Relaxed crystal structures

ZrWSe4 (P63/mmc), relaxed in r2SCAN+rVV10:
{"group": "P6_3/mmc", "cell": {"a": 3.509, "c": 27.99}, "sites": [["Zr", "2a", 0, 0, 0], ["W", "2c", "1/3", "2/3", 0.25], ["Se", "4f", "1/3", "2/3", 0.5606], ["Se", "4f", "1/3", "2/3", 0.693]]}

ZrWSe4 (P312), relaxed in r2SCAN+rVV10:
{"group": "P312", "cell": {"a": 6.583, "c": 45.008}, "sites": [["W", "1c", "1/3", "2/3", 0], ["W", "3j", 0.8333, 0.1667, 0], ["Se", "2i", "2/3", "1/3", 0.0371], ["Se", "6l", 0.1667, 0.8333, 0.0371], ["W", "2i", "2/3", "1/3", 0.1462], ["W", "6l", 0.166, 0.8324, 0.1462], ["Se", "2h", "1/3", "2/3", 0.1091], ["Se", "6l", 0.834, 0.1673, 0.1091], ["Se", "2h", "1/3", "2/3", 0.1834], ["Se", "6l", 0.8348, 0.1681, 0.1832], ["Zr", "2g", 0, 0, 0.2941], ["Zr", "2h", "1/3", "2/3", 0.2948], ["Zr", "2i", "2/3", "1/3", 0.2939], ["Se", "6l", 0.6649, -0.002, 0.2595], ["Se", "6l", 0.3335, 0.0015, 0.329], ["Zr", "2g", 0, 0, 0.4314], ["Zr", "2h", "1/3", "2/3", 0.4314], ["Zr", "2i", "2/3", "1/3", 0.4314], ["Se", "6l", 0.6667, 0, 0.3967], ["Se", "6l", 0.3333, 0, 0.4662]]}

ZrWSe4 (P312), relaxed in r2SCAN+rVV10:
{"group": "P312", "cell": {"a": 6.583, "c": 46.162}, "sites": [["W", "1c", "1/3", "2/3", 0], ["W", "3j", 0.8331, 0.1669, 0], ["Se", "2i", "2/3", "1/3", 0.0363], ["Se", "6l", 0.1674, 0.8342, 0.0361], ["W", "2i", "2/3", "1/3", 0.2887], ["W", "6l", 0.1669, 0.8331, 0.2887], ["Se", "2h", "1/3", "2/3", 0.2525], ["Se", "6l", 0.8326, 0.1658, 0.2526], ["Se", "2h", "1/3", "2/3", 0.325], ["Se", "6l", 0.8342, 0.1674, 0.3248], ["Zr", "2g", 0, 0, 0.1444], ["Zr", "2h", "1/3", "2/3", 0.1434], ["Zr", "2i", "2/3", "1/3", 0.1453], ["Se", "6l", 0.6683, 0.0038, 0.1105], ["Se", "6l", 0.3317, -0.0037, 0.1782], ["Zr", "2g", 0, 0, 0.4329], ["Zr", "2h", "1/3", "2/3", 0.4336], ["Zr", "2i", "2/3", "1/3", 0.4328], ["Se", "6l", 0.6648, -0.0021, 0.3993], ["Se", "6l", 0.3335, 0.0015, 0.467]]}

ZrWSe4 (P21/m), relaxed in r2SCAN+rVV10:
{"group": "P2_1/m", "cell": {"a": 12.407, "b": 3.534, "c": 6.353, "beta": 89.12}, "sites": [["W", "2e", 0.0922, 0.25, 0.0093], ["Zr", "2e", 0.3651, 0.75, 0.0123], ["Se", "2e", 0.0422, 0.75, 0.2787], ["Se", "2e", 0.2721, 0.25, 0.2632], ["Se", "2e", 0.5446, 0.75, 0.2515], ["Se", "2e", 0.8089, 0.25, 0.2311]]}

ZrWSe4 (P1), relaxed in r2SCAN+rVV10:
{"group": "P1", "cell": {"a": 10.767, "b": 7.165, "c": 6.263, "alpha": 90.1, "beta": 89.73, "gamma": 120.21}, "sites": [["W", "1a", 0.051, 0.038, 0], ["W", "1a", 0.3165, 0.0385, -0.0018], ["W", "1a", 0.318, 0.444, 0.0002], ["Zr", "1a", 0.6465, -0.0075, -0.012], ["Zr", "1a", 0.0068, 0.4953, 0.0133], ["Zr", "1a", 0.6798, 0.5218, 0.0078], ["Se", "1a", 0.2275, 0.1744, 0.2944], ["Se", "1a", 0.5449, 0.1694, 0.2539], ["Se", "1a", 0.8986, 0.1596, 0.247], ["Se", "1a", 0.2396, 0.6857, 0.2336], ["Se", "1a", 0.5424, 0.6594, 0.2558], ["Se", "1a", 0.9074, 0.696, 0.2567], ["Se", "1a", 0.1203, 0.3347, 0.7334], ["Se", "1a", 0.4445, 0.3393, 0.7368], ["Se", "1a", 0.7839, 0.345, 0.7407], ["Se", "1a", 0.1198, 0.8493, 0.7353], ["Se", "1a", 0.4199, 0.8191, 0.7588], ["Se", "1a", 0.8006, 0.8592, 0.7591]]}

ZrWSe4 (Pmmn), relaxed in r2SCAN+rVV10:
{"group": "Pmmn", "origin": 2, "cell": {"a": 13, "b": 3.458, "c": 6.096}, "sites": [["W", "2a", 0.25, 0.25, 0.0935], ["Zr", "2b", 0.25, 0.75, 0.5624], ["Se", "4f", 0.1264, 0.75, 0.9281], ["Se", "4f", 0.1163, 0.25, 0.4013]]}

ZrWSe4 (P3), relaxed in r2SCAN+rVV10:
{"group": "P3", "cell": {"a": 10.044, "c": 13.218}, "sites": [["Zr", "1a", 0, 0, 0], ["W", "1b", "1/3", "2/3", -0.0034], ["W", "1c", "2/3", "1/3", -0.0019], ["W", "3d", 0.3366, -0.0014, -0.0019], ["W", "3d", 0.6611, -0.0025, -0.0019], ["Se", "3d", 0.1182, 0.2356, 0.1259], ["Se", "3d", 0.116, 0.2334, 0.8726], ["Se", "3d", 0.444, 0.2225, 0.1223], ["Se", "3d", 0.4437, 0.2226, 0.8741], ["Se", "3d", 0.1131, 0.5558, 0.1225], ["Se", "3d", 0.1117, 0.5557, 0.8716], ["Zr", "1a", 0, 0, 0.4958], ["Zr", "3d", 0.1428, 0.4283, 0.4991], ["Zr", "3d", 0.857, 0.5712, 0.4978], ["Se", "1b", "1/3", "2/3", 0.6178], ["Se", "3d", 0.1906, 0.2368, 0.6153], ["Se", "3d", 0.4766, 0.0955, 0.6169], ["Se", "1c", "2/3", "1/3", 0.3787], ["Se", "3d", 0.8083, 0.7607, 0.379], ["Se", "3d", 0.5241, 0.9042, 0.3808]]}

WSe2 (P31m), relaxed in r2SCAN+rVV10:
{"group": "P31m", "cell": {"a": 5.95, "c": 6.301}, "sites": [["W", "3c", 0.2733, 0, 0], ["Se", "1a", 0, 0, 0.2973], ["Se", "2b", "1/3", "2/3", 0.2319], ["Se", "3c", 0.6519, 0, 0.7452]]}

ZrWSe4 (P2/m), relaxed in r2SCAN+rVV10:
{"group": "P2/m", "cell": {"a": 11.238, "b": 3.509, "c": 29.158, "beta": 95.98}, "sites": [["Zr", "2m", 0.0428, 0, 0.4491], ["Zr", "2m", 0.4139, 0, 0.6486], ["Zr", "2n", 0.1274, 0.5, 0.682], ["Zr", "2n", 0.3245, 0.5, 0.3943], ["W", "2m", 0.0177, 0, 0.1113], ["W", "2m", 0.4821, 0, 0.8871], ["W", "2n", 0.2322, 0.5, 0.8877], ["W", "2n", 0.2677, 0.5, 0.1124], ["Se", "2m", 0.0352, 0, 0.7307], ["Se", "2m", 0.1789, 0, 0.616], ["Se", "2m", 0.1732, 0, 0.0557], ["Se", "2m", 0.2011, 0, 0.1688], ["Se", "2m", 0.2967, 0, 0.8308], ["Se", "2m", 0.302, 0, 0.4595], ["Se", "2m", 0.3288, 0, 0.9438], ["Se", "2m", 0.3492, 0, 0.3261], ["Se", "2n", 0.0463, 0.5, 0.8325], ["Se", "2n", 0.0791, 0.5, 0.9449], ["Se", "2n", 0.082, 0.5, 0.3806], ["Se", "2n", 0.1302, 0.5, 0.5205], ["Se", "2n", 0.362, 0.5, 0.7128], ["Se", "2n", 0.4226, 0.5, 0.0565], ["Se", "2n", 0.4385, 0.5, 0.5822], ["Se", "2n", 0.4517, 0.5, 0.1694]]}
